Relaxed structures from a DFT study of these cases:
- W on Ga's site near the interface of amorphous Al2O3 on amorphous InGa3Zn2O8
- W on Ga's site with added H near the interface of amorphous Al2O3 on amorphous InGa3Zn2O8

They can include metastable forms and reference structures, such as a clean host or a free molecule. Learned potentials proposed many of the starting structures, and made any amorphous part.

A periodic cell (Al52Ga30In10O158Zn20), relaxed in r2SCAN:
270
Lattice="11 0 0 0 11 0 0 0 25.3497" pbc="T T T"
O 7.934 9.393 0.213
Ga 8.373 3.962 0.289
O 0.35 9.963 0.331
In 2.569 3.926 0.423
Zn 7.676 0.362 0.64
O 5.635 7.2 0.633
Zn 3.677 0.687 0.716
Ga 5.575 5.259 0.934
Ga 9.651 9.124 0.933
Ga 3.485 7.373 1.027
O 3.72 5.497 1.146
O 8.989 5.536 1.082
O 5.871 3.213 1.197
In 0.033 6.239 1.233
O 1.571 7.779 1.218
O 9.059 2.848 1.589
O 3.04 2.313 1.663
O 0.438 1.045 1.848
Zn 10.99 2.927 1.756
O 3.324 10.142 1.773
O 6.311 0.325 2.032
Zn 1.478 9.739 1.99
O 9.067 10.598 2.112
O 0.83 4.549 2.311
O 9.907 7.812 2.305
Ga 6.04 2.036 2.581
O 6.01 5.51 2.776
Zn 8.339 6.374 2.765
O 4.005 7.857 2.774
O 7.28 7.994 3.035
Ga 10.328 0.399 3.23
Zn 8.727 3.503 3.348
Ga 2.781 1.956 3.428
Ga 5.662 7.268 3.36
In 7.333 10.024 3.352
Ga 3.876 9.897 3.503
O 0.407 9.847 3.68
O 4.633 2.424 3.817
Zn 4.774 4.458 3.797
O 7.286 2.296 3.901
O 1.022 6.801 3.913
Ga 10.721 8.095 3.954
Ga 1.332 4.882 4.062
O 2.775 0.315 4.172
O 8.662 5.149 4.244
O 9.954 1.875 4.313
Zn 2.874 7.21 4.351
O 5.5 9.926 4.353
O 1.784 3.012 4.495
O 3.181 5.269 4.599
O 8.65 10.636 4.896
O 3.158 8.939 5.098
O 5.245 7.282 5.181
Ga 8.201 1.428 5.298
Zn 1.688 10.184 5.309
O 5.79 4.123 5.542
O 9.832 7.889 5.5
Ga 5.359 2.302 5.576
O 0.517 4.734 5.77
Zn 10.548 3.03 5.857
Ga 4.957 9.019 5.969
In 7.669 4.926 6.119
O 6.56 1.106 6.213
Zn 4.677 5.786 6.212
O 8.656 2.843 6.49
In 2.355 3.743 6.503
Zn 10.659 6.343 6.513
In 8.869 9.357 6.589
O 3.885 2.275 6.699
O 6.795 8.963 6.944
O 0.64 10.043 6.856
O 4.609 10.397 7.202
O 0.838 2.446 7.329
O 9.098 5.664 7.317
O 6.146 5.88 7.5
O 3.523 5.075 7.603
O 1.071 7.143 7.556
Zn 1.297 0.576 7.703
Ga 6.411 10.734 7.705
O 8.34 0.161 7.919
O 4.023 8.065 8.21
Ga 0.473 8.694 8.225
Ga 4.233 1.67 8.406
In 7.883 2.257 8.474
Zn 2.695 6.636 8.474
O 9.669 9.017 8.495
In 6.094 7.648 8.678
O 2.923 0.423 8.846
Ga 5.28 4.675 8.792
O 5.961 1.223 8.857
Ga 3.998 9.742 9.041
Ga 0.183 2.652 9.11
O 7.003 4.011 9.127
Zn 8.735 5.297 9.135
O 10.989 0.782 9.299
O 9.535 3.327 9.428
O 4.245 3.196 9.457
O 5.914 9.716 9.499
Ga 9.416 10.659 9.511
O 1.501 3.752 9.776
O 7.627 6.922 9.823
O 1.143 9.206 9.838
O 5.032 6.048 10.013
O 10.075 6.353 10.291
Zn 1.646 0.06 10.443
O 8.259 0.991 10.399
O 2.24 6.544 10.409
Zn 6.418 0.257 10.659
Ga 3.008 3.217 10.815
Ga 8.937 7.673 10.908
O 3.401 9.612 10.903
In 0.581 5.221 10.993
O 9.321 9.497 11.088
Ga 2.046 8.284 11.229
Zn 6.952 5.676 11.275
O 2.664 1.556 11.428
In 9.017 2.554 11.53
Ga 3.924 6.147 11.508
O 10.85 3.322 11.931
O 0.299 0.331 12.016
O 8.012 4.272 12.112
O 3.435 4.435 12.101
O 5.633 0.61 12.363
O 8.051 7.274 12.46
Ga 10.459 9.817 12.524
O 5.576 6.107 12.593
O 3 7.358 12.644
O 0.626 8.355 12.594
Zn 4.248 10.208 12.621
Ga 1.69 1.155 12.918
O 0.603 5.455 13.077
Ga 6.527 7.601 13.427
O 8.247 1.611 13.497
O 5.073 8.699 13.495
Ga 6.334 1.666 13.646
Al 0.102 3.849 13.612
Zn 4.68 4.659 13.731
O 2.579 10.751 13.684
Al 0.766 7.012 13.811
O 6.215 3.466 13.945
Al 7.866 4.215 13.871
O 1.162 2.463 14.038
Al 3.707 7.686 14.265
O 9.868 10.233 14.274
O 9.544 3.826 14.466
O 10.315 7.394 14.765
Ga 9.319 0.948 14.862
O 4.614 6.321 14.992
O 2.079 6.712 14.957
O 7.33 7.954 15.042
O 7.617 5.429 15.092
O 3.45 3.819 15.297
O 5.503 1.483 15.375
O 3.392 8.994 15.437
Al 2.337 10.412 15.409
Al 8.753 6.793 15.561
Al 10.261 9.016 15.55
O 0.752 4.215 15.738
Al 2.314 5.149 15.728
Al 1.287 2.42 15.835
O 2.365 1.061 16.06
O 10.488 1.895 16.062
O 0.779 9.739 16.104
O 8.069 0.437 16.163
Al 4.764 3.019 16.191
Al 9.927 3.799 16.305
Al 6.303 0.377 16.449
Al 5.303 6.177 16.554
O 9.034 8.402 16.623
O 5.828 9.72 16.585
O 8.213 3.138 16.811
O 5.687 4.448 16.83
Al 7.259 8.555 16.756
O 9.274 5.46 16.874
Al 7.499 4.792 17.014
Al 4.215 9.114 16.997
O 6.89 6.694 17.223
O 4.318 7.407 17.424
O 2.568 5.317 17.491
Al 8.237 1.578 17.578
O 3.027 10.261 17.557
O 4.323 2.156 17.67
O 1.621 2.676 17.75
Al 2.781 1.133 17.914
Al 1.198 9.704 17.887
O 6.602 1.048 18.073
O 10.45 3.618 18.188
O 1.565 8.021 18.224
Al 2.845 6.882 18.26
Al 1.277 4.394 18.427
O 1.095 0.367 18.59
O 9.495 1.021 18.642
Al 0.069 1.938 18.561
O 7.151 8.737 18.569
O 10.542 9.305 18.605
O 0.32 5.861 18.717
O 7.671 4.931 18.934
Al 9.598 5.204 18.918
Al 7.437 6.96 18.983
Al 10.883 7.585 19.086
Al 5.243 1.707 19.189
O 9.162 6.98 19.235
Al 9.591 10.441 19.515
O 4.744 9.313 19.591
O 3.516 1.022 19.652
Al 6.483 9.841 19.802
O 3.499 6.767 19.868
O 2.033 4.278 20.116
O 6.077 6.505 20.065
O 6.181 2.928 20.168
O 0.612 2.008 20.267
Al 6.356 4.732 20.433
O 8.106 10.347 20.373
Al 1.12 0.265 20.52
O 5.819 0.474 20.47
Al 4.926 7.797 20.615
O 2.201 9.819 20.597
Al 3.886 10.542 20.624
O 9.943 4.78 20.657
O 0.346 7.563 20.807
Al 3.061 5.487 20.948
O 10.549 10.56 20.948
Al 1.464 3.064 21.307
O 4.541 4.623 21.371
O 6.43 8.779 21.359
Al 6.766 1.74 21.532
Al 0.187 5.87 21.571
Al 1.855 8.235 21.608
O 3.717 8.267 21.908
O 8.44 2.414 21.958
O 7.358 4.945 21.979
O 1.933 6.264 22.044
Al 7.796 9.704 22
Al 9.031 4.268 22.087
O 1.202 0.553 22.313
O 2.865 2.534 22.299
O 0.514 3.992 22.421
O 4.06 10.99 22.44
Al 4.331 3.45 22.666
Al 10.8 10.337 22.697
O 7.109 0.182 22.776
O 5.794 2.497 22.842
O 9.91 6.013 22.835
O 9.262 9.14 22.804
Al 2.677 0.906 23.09
O 0.994 8.969 23.098
O 5.16 6.455 23.287
Al 6.72 5.806 23.399
Al 4.333 7.939 23.506
Al 5.487 10.858 23.515
Al 8.852 1.823 23.589
Al 9.399 7.513 23.565
O 10.14 0.631 23.969
O 9.386 3.646 23.951
O 7.703 7.176 23.981
Al 0.156 4.021 24.104
O 5.551 9.17 24.07
O 4.197 3.572 24.429
O 2.235 0.597 24.734
O 3.026 8.065 24.664
Al 5.819 2.624 24.758
O 6.758 4.638 24.799
Al 1.206 8.475 24.828
O 5.174 0.919 24.872
O 7.629 1.975 24.866
O 1.029 5.236 24.991
O 10.426 7.762 24.988
O 0.661 2.671 25.141
Al 6.716 8.232 25.054
Al 0.553 0.822 25.326
